Relaxed surfaces of PtCuPd (P-3m1)

Miller indices refer to the conventional cell with roughly a = 2.7 Å, c = 13.1 Å. A slab's termination, or an adsorbate's site, needn't be the most stable one. Unless it was free, the lattice is the bulk crystal's, which may come from another functional.

A (0001) slab (2 Cu, 2 Pd and 2 Pt atoms), relaxed in RPBE with the first 2 atoms held:
6
Lattice="2.7701 0 0 -1.3851 2.399 0 0 0 25.2661" pbc="T T F"
Pt 0 0 11.446
Cu 0 1.599 13.618
Pd 0 1.599 7.143
Cu 1.385 0.8 9.271
Pd 1.385 0.8 15.75
Pt 0 0 18.126

A (0001) slab with O added as an adsorbate (8 Cu, 1 O, 8 Pd and 8 Pt atoms), relaxed in RPBE with the first 16 atoms held:
25
Lattice="5.5403 0 0 -2.7701 4.798 0 0 0 25.2661" pbc="T T F"
Pd 0 1.599 5.893
Pd 2.77 1.599 5.893
Pd -1.385 3.998 5.893
Pd 1.385 3.998 5.893
Cu 1.385 0.8 8.021
Cu 4.155 0.8 8.021
Cu 0 3.199 8.021
Cu 2.77 3.199 8.021
Pt 0 0 10.196
Pt 2.77 0 10.196
Pt -1.385 2.399 10.196
Pt 1.385 2.399 10.196
Cu 0 1.599 12.368
Cu 2.77 1.599 12.368
Cu -1.385 3.998 12.368
Cu 1.385 3.998 12.368
Pd 1.385 0.792 14.477
Pd -0.006 3.203 14.477
Pd 2.777 3.203 14.476
Pd 4.155 0.8 14.598
Pt 1.385 2.399 16.777
Pt 2.832 0.036 16.953
Pt 5.479 0.036 16.952
Pt 4.156 2.328 16.952
O -1.385 3.998 18.12

A (0001) slab with O added as an adsorbate (8 Cu, 1 O, 8 Pd and 8 Pt atoms), relaxed in RPBE with the first 16 atoms held:
25
Lattice="5.5403 0 0 -2.7701 4.798 0 0 0 25.2661" pbc="T T F"
Pt 0 0 5.89
Pt 2.77 0 5.89
Pt -1.385 2.399 5.89
Pt 1.385 2.399 5.89
Pd 1.385 0.8 8.266
Pd 4.155 0.8 8.266
Pd 0 3.199 8.266
Pd 2.77 3.199 8.266
Cu 0 1.599 10.398
Cu 2.77 1.599 10.398
Cu -1.385 3.998 10.398
Cu 1.385 3.998 10.398
Pt 0 0 12.57
Pt 2.77 0 12.57
Pt -1.385 2.399 12.57
Pt 1.385 2.399 12.57
Cu 1.394 0.805 14.745
Cu 4.146 0.805 14.745
Cu 2.77 3.188 14.745
Cu 0 3.199 14.751
Pd 2.77 1.599 16.87
Pd 0 1.653 16.9
Pd -1.338 3.971 16.9
Pd 1.338 3.971 16.9
O 0 0 18.051

A (0001) slab with O added as an adsorbate (8 Cu, 1 O, 8 Pd and 8 Pt atoms), relaxed in RPBE with the first 16 atoms held:
25
Lattice="5.5403 0 0 -2.7701 4.798 0 0 0 25.2661" pbc="T T F"
Pd 0 1.599 5.893
Pd 2.77 1.599 5.893
Pd -1.385 3.998 5.893
Pd 1.385 3.998 5.893
Cu 1.385 0.8 8.021
Cu 4.155 0.8 8.021
Cu 0 3.199 8.021
Cu 2.77 3.199 8.021
Pt 0 0 10.196
Pt 2.77 0 10.196
Pt -1.385 2.399 10.196
Pt 1.385 2.399 10.196
Cu 0 1.599 12.368
Cu 2.77 1.599 12.368
Cu -1.385 3.998 12.368
Cu 1.385 3.998 12.368
Pd 1.391 0.803 14.495
Pd 4.149 0.803 14.495
Pd 0 3.199 14.498
Pd 2.77 3.192 14.495
Pt 0 0 16.817
Pt 2.77 0.079 16.962
Pt 1.454 2.359 16.962
Pt 4.086 2.359 16.962
O 0 3.199 18.113

A (0001) slab with OH added as an adsorbate (8 Cu, 1 H, 1 O, 8 Pd and 8 Pt atoms), relaxed in RPBE with the first 16 atoms held:
26
Lattice="5.5403 0 0 -2.7701 4.798 0 0 0 25.2661" pbc="T T F"
Pt 0 0 5.89
Pt 2.77 0 5.89
Pt -1.385 2.399 5.89
Pt 1.385 2.399 5.89
Pd 1.385 0.8 8.266
Pd 4.155 0.8 8.266
Pd 0 3.199 8.266
Pd 2.77 3.199 8.266
Cu 0 1.599 10.398
Cu 2.77 1.599 10.398
Cu -1.385 3.998 10.398
Cu 1.385 3.998 10.398
Pt 0 0 12.57
Pt 2.77 0 12.57
Pt -1.385 2.399 12.57
Pt 1.385 2.399 12.57
Cu 1.365 0.818 14.729
Cu 2.744 3.207 14.729
Cu 4.163 0.795 14.756
Cu 0.039 3.176 14.77
Pd 2.73 1.623 16.825
Pd -1.404 4.009 16.806
Pd -0.024 1.64 16.935
Pd 1.338 3.999 16.935
O 4.991 0.317 18.603
H 4.254 0.743 19.08

A (0001) slab with OH added as an adsorbate (8 Cu, 1 H, 1 O, 8 Pd and 8 Pt atoms), relaxed in RPBE with the first 16 atoms held:
26
Lattice="5.5403 0 0 -2.7701 4.798 0 0 0 25.2661" pbc="T T F"
Pd 0 1.599 5.893
Pd 2.77 1.599 5.893
Pd -1.385 3.998 5.893
Pd 1.385 3.998 5.893
Cu 1.385 0.8 8.021
Cu 4.155 0.8 8.021
Cu 0 3.199 8.021
Cu 2.77 3.199 8.021
Pt 0 0 10.196
Pt 2.77 0 10.196
Pt -1.385 2.399 10.196
Pt 1.385 2.399 10.196
Cu 0 1.599 12.368
Cu 2.77 1.599 12.368
Cu -1.385 3.998 12.368
Cu 1.385 3.998 12.368
Pd 1.385 0.803 14.471
Pd 4.155 0.811 14.506
Pd -0.012 3.195 14.518
Pd 2.782 3.195 14.518
Pt 0.001 0.02 16.833
Pt 2.769 0.02 16.833
Pt 1.385 2.416 16.834
Pt -1.385 2.417 17.024
O -1.385 2.489 19.017
H 4.155 1.562 19.324

A (0001) slab with OH added as an adsorbate (8 Cu, 1 H, 1 O, 8 Pd and 8 Pt atoms), relaxed in RPBE with the first 16 atoms held:
26
Lattice="5.5403 0 0 -2.7701 4.798 0 0 0 25.2661" pbc="T T F"
Pt 0 0 5.89
Pt 2.77 0 5.89
Pt -1.385 2.399 5.89
Pt 1.385 2.399 5.89
Pd 1.385 0.8 8.266
Pd 4.155 0.8 8.266
Pd 0 3.199 8.266
Pd 2.77 3.199 8.266
Cu 0 1.599 10.398
Cu 2.77 1.599 10.398
Cu -1.385 3.998 10.398
Cu 1.385 3.998 10.398
Pt 0 0 12.57
Pt 2.77 0 12.57
Pt -1.385 2.399 12.57
Pt 1.385 2.399 12.57
Cu 1.385 0.801 14.738
Cu 0.001 3.198 14.738
Cu 2.769 3.198 14.738
Cu 4.155 0.8 14.767
Pd -1.385 3.998 16.837
Pd -0.031 1.581 16.876
Pd 2.802 1.581 16.876
Pd 1.385 4.035 16.876
O 1.385 2.399 18.391
H 1.385 2.399 19.362
